Relaxed surfaces of Zr2ScBi (I-4)

Miller indices refer to the conventional cell with roughly a = 11.5 Å, c = 5.8 Å. A slab's termination, or an adsorbate's site, needn't be the most stable one. Unless it was free, the lattice is the bulk crystal's, which may come from another functional.

A (110) slab (8 Bi, 8 Sc and 16 Zr atoms, net moment 8.4 μB), relaxed in r2SCAN:
32
Lattice="5.8481 0 0 2.924 8.1618 0 0 0 29.6739" pbc="T T F"
Bi 3.054 2.093 7.803
Sc 5.968 2.589 7.835
Zr 4.19 7.914 7.966
Sc 2.903 5.05 8.238
Bi 5.834 5.492 8.395
Zr 7.503 8.012 9.367
Zr 4.455 3.258 10.439
Zr 1.173 1.497 10.628
Zr 4.143 6.639 10.89
Zr 7.358 4.931 10.989
Zr 4.655 0.124 12.323
Bi 2.829 2.704 12.876
Sc 5.755 3.054 13.333
Bi 5.954 6.009 13.47
Sc 3.024 5.555 13.817
Zr 1.379 0.264 13.997
Zr 7.227 7.898 15.677
Sc 3.024 2.607 15.857
Bi 5.954 2.152 16.204
Sc 5.755 5.108 16.341
Bi 2.829 5.458 16.797
Zr 4.655 8.037 17.351
Zr 1.51 3.231 18.685
Zr 4.143 1.523 18.784
Zr 7.021 6.665 19.046
Zr 4.455 4.904 19.235
Zr 1.655 0.149 20.306
Bi 5.834 2.67 21.279
Sc 2.903 3.112 21.436
Zr 4.19 0.248 21.707
Sc 5.968 5.573 21.839
Bi 3.054 6.069 21.871

A (121) slab (12 Bi, 12 Sc and 24 Zr atoms, net moment 12.4 μB), relaxed in r2SCAN with the first 18 atoms held:
48
Lattice="8.6698 0 0 2.9586 11.6109 0 0 0 26.9622" pbc="T T F"
Sc 2.828 1.051 11.37
Sc 3.469 4.992 11.722
Zr 8.386 0.245 12.111
Sc 6.242 2.813 12.514
Zr 9.371 3.141 12.525
Zr 5.564 9.736 12.506
Sc 6.772 6.534 12.649
Zr 9.875 6.381 13.408
Bi 4.024 7.316 13.515
Zr 5.144 0.048 13.686
Bi 3.475 2.768 13.714
Bi 8.095 8.726 14.168
Zr 11.115 9.785 14.323
Zr 1.824 0.342 14.508
Bi 7.663 4.412 14.598
Zr 7.642 1.24 15.053
Sc 4.801 4.967 15.24
Sc 5.442 8.908 15.592
Sc 3.894 8.715 7.677
Zr 9.495 7.99 8.432
Sc 7.169 10.401 8.697
Zr 3.491 5.978 8.828
Zr 10.282 10.68 8.794
Sc 4.838 2.493 8.878
Bi 2.072 3.367 9.475
Zr 8.055 2.201 9.847
Bi 4.398 10.689 9.771
Zr 6.056 7.807 9.859
Bi 6.239 4.776 10.022
Zr 9.236 5.906 10.505
Zr 2.829 8.127 10.75
Bi 5.653 0.454 10.78
Zr 8.61 8.946 11.199
Zr 1.692 4.172 15.793
Zr 4.578 1.958 16.362
Sc 8.278 6.766 16.412
Zr 2.745 7.052 16.471
Sc 8.735 10.403 16.629
Zr 3.112 10.353 17.176
Zr 7.095 3.918 17.523
Bi 5.954 11.133 17.58
Bi 5.578 6.667 17.697
Zr 1.323 2.061 17.806
Zr 3.728 4.289 17.971
Bi 7.114 1.018 18.251
Zr 9.699 5.188 18.586
Bi 9.773 8.307 18.629
Sc 4.348 1.559 19.281

A (101) slab (8 Bi, 8 Sc and 16 Zr atoms, net moment 4.7 μB), relaxed in r2SCAN with the first 11 atoms held:
32
Lattice="8.6698 0 0 0.9862 8.6135 0 0 0 25.0969" pbc="T T F"
Zr 2.445 8.596 10.548
Bi 8.095 7.72 11.163
Zr 1.689 2.826 11.595
Sc 4.801 3.879 11.894
Zr 4.577 0.755 12.194
Bi 4.024 6.754 12.38
Bi 7.663 3.672 12.717
Zr 1.205 5.966 12.895
Sc 6.772 6.444 13.505
Zr 7.642 0.634 13.736
Bi 3.475 2.601 14.246
Bi 1.055 5.359 7.336
Zr 3.089 7.813 7.883
Sc 8.852 8.097 8.295
Zr 0.942 2.369 8.621
Bi 5.541 4.36 8.906
Zr 3.756 1.911 9.536
Zr 2.746 5.228 9.817
Sc 5.432 7.295 9.763
Sc 8.283 4.944 10.019
Zr 7.074 1.957 10.228
Zr 1.816 0.068 14.537
Sc 3.534 5.508 15.091
Zr 0.726 3.513 15.186
Sc 6.212 3.132 15.379
Zr 5.145 0.148 15.532
Zr 9.213 6.868 15.701
Bi 6.24 5.915 16.547
Zr 8.481 1.05 16.629
Sc 2.95 2.061 17.065
Zr 3.403 7.601 17.231
Bi 1.954 4.873 17.64

A (211) slab (12 Bi, 12 Sc and 24 Zr atoms, net moment 9.3 μB), relaxed in r2SCAN with the first 20 atoms held:
48
Lattice="8.6698 0 0 -2.9586 11.6109 0 0 0 26.8541" pbc="T T F"
Bi 2.547 7.831 11.37
Sc 6.828 1.163 11.468
Sc 5.2 9.257 11.535
Zr 2.014 4.848 11.614
Zr 5.079 6.181 12.4
Zr -0.473 7.998 12.427
Zr -1.205 10.959 12.904
Sc 1.897 10.201 13.066
Sc 3.414 2.328 13.217
Bi 6.181 3.527 13.157
Zr 0.285 2.343 13.544
Bi 4.646 11.076 13.838
Zr 2.539 7.383 14.308
Zr -0.703 5.81 14.523
Zr 5.859 8.208 14.592
Bi 1.993 4.431 14.791
Bi 3.534 0.135 15.24
Sc 4.855 5.079 15.338
Sc 6.187 1.562 15.405
Zr 0.041 8.764 15.484
Bi 4.4 3.801 7.386
Sc 7.053 5.147 7.819
Zr 7.011 2.389 8.667
Zr 1.46 4.099 8.701
Bi 5.218 11.226 9.09
Sc 3.763 6.198 9.187
Zr 0.713 6.893 9.26
Sc 2.437 9.992 9.415
Bi 6.511 7.21 9.839
Zr -0.782 9.954 9.977
Zr 4.571 3.46 10.389
Zr 1.215 1.88 10.723
Bi 3.965 0.53 10.838
Zr -0.829 4.354 10.769
Zr 0.587 0.296 16.128
Zr 3.119 10.084 16.223
Zr -0.167 3.212 16.824
Sc 2.945 2.491 17.022
Sc 1.355 6.204 17.112
Bi 4.138 7.359 17.165
Zr 6.986 6.289 17.286
Bi 5.679 3.413 17.891
Zr 6.019 9.677 18.021
Zr 0.457 11.089 18.091
Zr 6.918 0.485 18.205
Zr 1.03 1.037 18.903
Bi -0.098 8.228 18.904
Sc 2.74 9.213 19.085

A (301) slab (16 Bi, 16 Sc and 32 Zr atoms, net moment 8.7 μB), relaxed in r2SCAN with the first 23 atoms held:
64
Lattice="11.5426 0 0 5.7713 10.5004 0 0 0 27.7306" pbc="T T F"
Sc 7.553 4.982 11.89
Zr 10.558 6.508 11.868
Sc 6.072 1.532 12.113
Sc 5.471 8.376 12.35
Zr 10.385 3.358 12.36
Sc 3.989 4.652 12.392
Zr 9.421 9.996 12.576
Bi 8.132 7.46 13.434
Bi 11.17 0.641 13.476
Zr 2.121 2.381 13.511
Zr 12.527 5.236 13.802
Zr 12.7 9.326 13.929
Bi 14.953 7.051 14.056
Bi 6.144 3.661 14.206
Zr 8.255 1.576 14.378
Zr 9.059 4.859 14.708
Zr 4.787 0.894 15.083
Sc 7.553 9.868 15.104
Sc 6.072 6.418 15.327
Sc 11.242 2.761 15.564
Zr 10.385 8.243 15.574
Sc 15.532 9.537 15.606
Zr 3.65 4.381 15.79
Bi 11.794 4.437 7.539
Bi 9.092 7.804 7.494
Zr 6.982 10.058 7.867
Zr 2.228 2.314 8.185
Zr 14.49 5.644 8.562
Sc 13.536 10.303 8.665
Sc 11.718 7.15 8.845
Zr 10.726 1.791 8.911
Sc 5.188 3.408 9.027
Sc 9.764 10.371 9.054
Zr 9.508 5.153 9.407
Zr 16.243 9.059 9.422
Bi 7.974 2.612 9.935
Bi 5.467 6.202 10.141
Zr 7.968 8.028 10.282
Zr 12.668 4.396 10.643
Zr 1.025 0.409 10.743
Bi 3.443 2.141 10.918
Bi 11.878 9.287 10.965
Zr 14.028 7.248 11.099
Zr 9.063 0.118 11.482
Bi 2.312 1.836 16.674
Bi 11.181 5.519 16.713
Zr 13.674 7.252 16.762
Zr 7.024 3.659 17.026
Zr 12.465 10.184 17.009
Bi 9.224 1.432 17.233
Zr 8.27 6.436 17.651
Bi 6.139 8.629 17.741
Zr 9.211 9.79 17.87
Zr 4.791 5.738 18.168
Sc 13.348 4.235 18.402
Zr 4.806 2.424 18.451
Sc 11.752 0.982 18.646
Sc 11.302 7.599 18.84
Sc 9.758 3.91 18.888
Zr 14.708 9.236 18.852
Zr 7.671 1.727 19.689
Zr 6.939 4.494 19.807
Bi 13.954 6.597 19.965
Bi 11.268 10.308 20.018

A (312) slab (20 Bi, 20 Sc and 40 Zr atoms, net moment 17.7 μB), relaxed in r2SCAN with the first 32 atoms held:
80
Lattice="8.6698 0 0 -3.9447 19.6902 0 0 0 27.2766" pbc="T T F"
Sc 4.214 5.145 11.437
Bi 0.02 8.079 11.399
Zr 5.995 9.484 11.408
Zr 0.567 11.068 11.506
Zr 4.092 1.959 11.68
Sc -1.517 17.71 11.724
Bi 2.673 14.782 11.771
Zr 3.887 11.822 11.947
Bi 1.25 18.898 11.902
Zr 4.024 17.661 12.049
Zr 7.211 3.736 12.064
Sc 2.883 8.607 12.063
Zr -1.931 12.191 12.93
Sc 0.911 5.77 13.124
Zr 6.478 6.545 13.114
Bi -1.397 15.163 13.277
Zr 6.981 1.178 13.69
Sc 1.256 16.529 13.719
Bi -2.938 19.463 13.681
Zr 1.553 2.762 13.788
Sc -0.531 9.405 14.006
Zr 1.134 13.343 13.963
Bi 3.66 6.476 14.053
Zr 4.873 3.516 14.229
Bi 2.237 10.592 14.184
Sc 3.869 0.301 14.345
Zr 5.01 9.355 14.331
Zr 4.252 15.12 14.346
Zr 7.725 3.885 15.212
Sc -2.047 17.154 15.407
Zr 3.52 17.929 15.397
Bi -0.411 6.857 15.559
Zr 0.637 0.724 7.905
Sc 2.742 2.696 8.595
Bi 0.502 11.894 8.609
Zr -0.273 3.295 8.84
Bi -0.96 16.31 8.999
Sc 3.084 13.36 9.202
Zr -0.618 19.416 9.239
Bi 5.532 3.345 9.316
Bi 4.209 7.555 9.428
Zr -3.502 17.974 9.393
Sc 1.425 6.254 9.488
Zr 3.125 10.379 9.525
Sc 1.926 16.968 9.709
Zr 6.879 0.562 9.844
Zr 6.235 12.071 9.89
Zr 6.88 6.098 10.043
Sc -0.072 14.039 10.781
Zr 5.504 14.874 10.765
Zr 1.011 0.889 10.861
Bi 1.603 3.823 11.06
Zr 4.034 12.517 15.907
Bi -1.92 11.073 16.026
Sc 2.253 8.306 16.107
Zr -1.368 14.079 16.062
Zr 2.114 5.077 16.22
Sc 0.418 1.03 16.377
Zr 5.973 1.135 16.532
Bi 3.158 2.283 16.478
Zr 5.299 6.845 16.485
Zr 1.857 14.778 16.463
Bi 0.807 17.849 16.537
Sc 0.969 11.617 16.736
Zr 4.777 15.202 17.31
Sc -0.974 8.776 17.845
Zr 4.577 9.574 17.784
Zr 5.018 4.281 17.939
Bi -3.477 18.14 18.016
Sc -0.897 19.518 18.124
Zr -0.541 5.639 18.233
Zr -1.052 16.191 18.233
Bi 7.564 2.7 18.476
Sc 6.127 12.473 18.539
Zr 2.976 6.612 18.576
Zr 3.073 12.466 18.706
Sc 1.757 3.566 18.836
Bi 1.762 9.527 18.926
Bi 0.247 13.626 18.909
Zr 5.763 7 19.358

A (231) slab (16 Bi, 16 Sc and 32 Zr atoms, net moment 15.7 μB), relaxed in r2SCAN with the first 21 atoms held:
64
Lattice="8.6698 0 0 -3.7389 16.0016 0 0 0 27.091" pbc="T T F"
Zr 5.564 9.086 12.118
Bi -2.237 13.883 12.167
Sc 3.469 4.293 12.505
Bi 1.952 15.692 12.628
Zr -0.567 11.237 12.798
Sc 6.772 6.014 13.031
Sc 2.828 0.384 13.116
Zr 4.783 11.721 13.524
Zr 0.701 2.691 13.731
Bi 4.024 6.982 13.682
Sc 6.242 2.37 13.8
Zr 1.205 6.049 13.805
Zr 1.931 12.724 13.836
Zr 2.445 9.573 13.87
Bi -0.575 8.508 13.975
Zr 4.648 15.782 14.03
Zr -1.134 13.822 14.926
Bi 3.475 2.617 14.975
Sc 5.442 9.029 15.313
Bi -1.007 4.426 15.436
Zr 1.406 15.972 15.606
Sc 3.883 6.924 7.741
Sc -1.445 8.734 8.335
Zr 1.633 8.983 8.451
Zr 0.749 6.352 8.669
Bi 4.455 9.376 9.258
Zr 3.516 4.536 9.452
Bi -0.052 11.096 9.634
Sc -2.26 15.476 9.785
Zr 6.05 6.577 10.037
Sc 4.707 1.088 10.238
Sc 5.817 11.732 10.342
Bi 2.029 2.248 10.733
Zr 2.816 7.127 10.816
Bi 6.175 3.666 10.886
Sc 0.498 13.724 10.931
Zr -0.04 8.077 11.047
Zr 0.522 4.903 11.133
Zr 3.691 13.933 11.066
Zr 7.989 1.232 11.318
Zr 2.631 11.03 11.256
Sc 4.845 5.09 15.928
Sc 0.032 10.731 15.953
Zr 1.803 0.509 16.381
Zr 3.122 10.78 16.523
Sc -0.365 7.164 16.611
Zr 2.775 7.404 16.63
Bi 5.928 11.708 16.645
Zr 4.374 14.407 16.644
Zr 7.641 1.566 16.718
Zr 1.704 4.445 16.664
Bi 1.418 13.232 16.926
Zr 4.534 2.489 17.793
Bi 5.597 7.357 17.904
Sc -1.3 13.924 17.995
Zr 7.178 4.714 18.353
Bi 1.122 9.203 18.376
Sc 2.039 15.646 18.629
Zr 3.711 5.141 18.763
Zr 1.219 2.911 19.091
Zr 1.054 6.191 19.071
Zr -3.539 15.942 19.103
Bi 3.038 0.48 19.541
Bi 6.948 2.143 19.817

A (132) slab (20 Bi, 20 Sc and 40 Zr atoms, net moment 14.2 μB), relaxed in r2SCAN with the first 33 atoms held:
80
Lattice="8.6698 0 0 3.9447 19.6902 0 0 0 27.9543" pbc="T T F"
Bi 9.081 16.828 11.752
Zr 5.144 0.108 11.855
Sc 6.772 6.672 12.114
Sc 5.787 12.931 12.064
Zr 12.101 17.836 12.112
Bi 3.475 2.77 12.418
Zr 5.564 9.84 12.603
Zr 2.675 11.995 12.632
Zr 1.824 0.235 12.719
Zr 9.875 6.373 12.828
Bi 4.024 7.268 13.116
Sc 6.428 16.726 13.184
Zr 7.642 1.009 13.43
Sc 9.201 14.434 13.532
Bi 7.663 4.208 13.608
Zr 3.66 14.754 13.607
Bi 8.095 8.523 14.034
Zr 8.103 11.493 14.137
Sc 4.801 4.626 14.346
Zr 2.445 9.53 14.394
Sc 9.731 18.057 14.396
Bi 6.433 14.154 14.7
Zr 4.577 1.534 14.885
Zr 1.689 3.69 14.914
Zr 4.783 11.619 15.002
Zr 4.164 17.757 15.11
Bi 6.983 18.653 15.398
Sc 5.442 8.421 15.466
Zr 10.601 12.393 15.712
Sc 8.214 6.129 15.814
Zr 2.674 6.448 15.889
Bi 10.622 15.592 15.89
Bi 7.109 0.217 16.316
Sc 3.882 9.635 7.725
Zr 3.391 6.73 8.249
Zr 9.49 8.868 8.282
Bi 1.906 4.034 8.557
Sc 7.171 11.146 8.989
Zr 10.275 11.433 9.161
Bi 6.212 5.348 9.315
Zr 6.091 8.351 9.591
Sc 3.034 1.54 9.818
Zr 9.187 6.485 9.912
Sc 7.82 14.944 9.924
Bi 4.413 11.263 10.104
Zr 8.394 0.675 10.517
Zr 6.499 18.209 10.467
Zr 2.812 8.574 10.563
Bi 5.017 15.568 10.666
Zr 10.999 14.372 10.805
Sc 3.518 5.336 10.855
Sc 6.22 2.997 11.193
Zr 8.604 9.326 11.173
Zr 0.725 3.366 11.284
Bi 8.597 12.485 11.338
Zr 7.026 3.204 16.432
Zr 1.397 1.234 16.58
Sc 7.802 16.038 16.617
Sc 8.746 9.691 16.786
Zr 4.657 15.153 17.013
Zr 3.726 3.336 17.129
Bi 5.49 5.849 17.087
Zr 7.545 12.862 17.144
Zr 3.107 9.496 17.305
Sc 4.427 0.168 17.779
Zr 0.892 4.019 17.874
Bi 5.95 10.238 17.851
Sc 11.207 17.563 18.136
Bi 9.727 7.191 18.28
Zr 5.696 17.88 18.252
Zr 4.314 12.691 18.589
Zr 10.084 14.585 18.68
Bi 10.12 11.575 18.787
Sc 7.811 1.385 18.963
Zr 6.686 14.822 19.176
Zr 2.059 1.224 19.382
Bi 8.517 17.244 19.384
Sc 7.359 11.894 19.921
Zr 3.969 15.62 19.923
Bi 4.012 18.725 20.609

A (312) slab (20 Bi, 20 Sc and 40 Zr atoms, net moment 17.6 μB), relaxed in r2SCAN with the first 34 atoms held:
80
Lattice="8.6698 0 0 -3.9447 19.6902 0 0 0 28.3455" pbc="T T F"
Zr 1.753 0.387 11.901
Sc 0.911 19.303 11.911
Bi 2.547 9.006 12.064
Sc 5.2 10.372 12.506
Bi 1.007 13.306 12.468
Zr -1.689 14.711 12.477
Zr 1.553 16.295 12.575
Zr 5.079 7.186 12.749
Bi 7.604 0.319 12.84
Sc 3.414 3.247 12.793
Bi 6.181 4.435 12.971
Zr 4.873 17.049 13.016
Zr 0.285 3.198 13.118
Zr -0.473 8.963 13.133
Sc 3.869 13.834 13.132
Zr -0.945 17.418 13.999
Sc 1.897 10.997 14.193
Zr -1.205 11.772 14.183
Bi 3.534 0.7 14.346
Sc 6.187 2.066 14.788
Bi 1.993 5 14.75
Zr -0.703 6.405 14.759
Zr 2.539 7.989 14.857
Zr 2.12 18.57 15.031
Bi 4.646 11.703 15.122
Sc 0.455 14.632 15.075
Zr 5.859 8.743 15.298
Bi 3.223 15.82 15.253
Zr 0.513 0.657 15.415
Sc 4.855 5.528 15.414
Zr -2.674 14.582 15.4
Zr 0.041 9.112 16.281
Sc 2.884 2.691 16.475
Zr -0.219 3.466 16.465
Bi 4.367 5.834 7.368
Sc 7.016 7.013 8.1
Zr 7.034 4.201 8.45
Zr 1.435 5.852 8.731
Sc 3.779 7.804 9.619
Bi 1.519 17.187 9.705
Zr 0.722 8.505 9.81
Bi 3.94 1.808 10.085
Zr 4.565 4.832 10.223
Sc 4.131 18.644 10.229
Zr 1.319 3.403 10.363
Bi 6.515 8.723 10.429
Bi 5.205 12.797 10.488
Sc 2.426 11.522 10.584
Zr 4.137 15.639 10.591
Sc 6.834 2.434 10.832
Zr -0.827 5.737 10.828
Zr -1.442 17.321 10.961
Zr -0.785 11.378 11.117
Zr 2.028 6.045 11.769
Bi 0.68 12.132 16.604
Zr 5.038 17.747 16.944
Bi -0.925 16.329 17.049
Sc 3.287 13.557 17.179
Zr -0.355 19.337 17.178
Zr 3.154 10.283 17.27
Sc 1.35 6.314 17.368
Zr 6.907 0.352 17.523
Zr -2.322 12.087 17.516
Bi 5.621 3.36 17.562
Zr 6.986 6.339 17.559
Bi 4.139 7.408 17.653
Sc 1.946 16.883 17.786
Zr 1.046 0.607 18.418
Zr 6.037 9.512 18.929
Sc 0.032 14.034 18.89
Zr 5.586 14.798 18.854
Zr 0.472 10.874 19.261
Bi -0.096 7.91 19.543
Zr 4 11.851 19.618
Sc -1.513 17.592 19.611
Zr 4.04 17.804 19.748
Bi 1.16 19.004 19.834
Sc 2.747 8.854 19.888
Bi 2.765 14.802 19.976
Zr -1.885 12.228 20.389

A (111) slab (20 Bi, 20 Sc and 40 Zr atoms, net moment 18.7 μB), relaxed in r2SCAN with the first 32 atoms held:
80
Lattice="12.9395 0 0 -2.6431 12.6667 0 0 0 27.381" pbc="T T F"
Zr 5.239 6.102 11.641
Zr 9.952 2.586 12.254
Zr -1.367 11.3 12.348
Sc 6.701 1.71 12.396
Sc 10.602 5.81 12.51
Zr 2.26 6.729 12.608
Bi -0.576 8.218 12.609
Zr 4.325 8.954 12.75
Bi 2.877 11.627 12.774
Zr 6.055 11.919 12.838
Bi 8.682 10.532 12.899
Zr 0.189 4.043 13.136
Sc 3.596 3.686 13.172
Bi 1.681 1.402 13.348
Zr 7.788 4.518 13.309
Sc 7.348 7.906 13.553
Zr 11.709 0.843 14.018
Zr 0.839 9.994 14.631
Zr 5.102 6.041 14.725
Sc 10.527 9.118 14.773
Sc 4.132 0.551 14.887
Zr 8.73 1.47 14.985
Bi 5.893 2.959 14.986
Zr 10.795 3.695 15.127
Bi 9.347 6.368 15.151
Zr -0.415 6.66 15.215
Bi 2.212 5.273 15.276
Sc 7.422 11.094 15.549
Zr 4.016 11.45 15.513
Bi 5.508 8.809 15.725
Zr -1.325 11.926 15.686
Sc 0.879 2.647 15.93
Zr 12.468 0.546 7.762
Sc 6.659 12.076 7.784
Sc 0.259 3.739 7.91
Bi 5.589 9.264 7.919
Bi -1.505 8.543 8.046
Zr 8.702 9.946 8.218
Sc 6.254 1.368 8.488
Zr 2.624 1.782 8.484
Bi 1.659 11.811 8.455
Zr 10.441 2.388 8.652
Sc 10.141 5.855 8.765
Zr -1.308 11.51 9.343
Sc 0.225 6.931 9.946
Zr 3.495 7.913 9.966
Sc 4.118 11.013 10.066
Bi 4.898 3.296 10.217
Zr 7.938 3.81 10.22
Bi 8.511 0.776 10.272
Zr 8.679 12.066 10.332
Zr 0.454 1.592 10.499
Bi 11.919 4.236 10.464
Zr 2.15 4.512 10.457
Sc 10.108 8.965 10.728
Zr 6.679 9.308 10.705
Zr 1.281 9.8 10.83
Bi 8.158 6.682 10.863
Sc 3.566 0.567 11.1
Zr 2.597 8.212 16.299
Zr 7.336 4.802 16.787
Zr 11.497 0.82 16.997
Sc 4.037 3.923 17.215
Sc 8.042 8.031 17.281
Zr -0.322 8.777 17.278
Zr 1.667 11.069 17.312
Zr 6.071 1.385 17.549
Bi 9.811 10.416 17.534
Bi 2.933 1.129 17.654
Zr 10.537 5.995 17.794
Bi 6.047 12.64 17.82
Sc 1.022 5.789 17.991
Zr 5.248 6.714 18.067
Zr 9.033 3.007 18.31
Bi 12.014 3.457 18.279
Sc 4.631 9.994 18.276
Zr 2.408 8.206 19.194
Zr 6.108 3.865 19.407
Zr 8.06 5.859 19.42
Bi 3.351 5.282 19.917
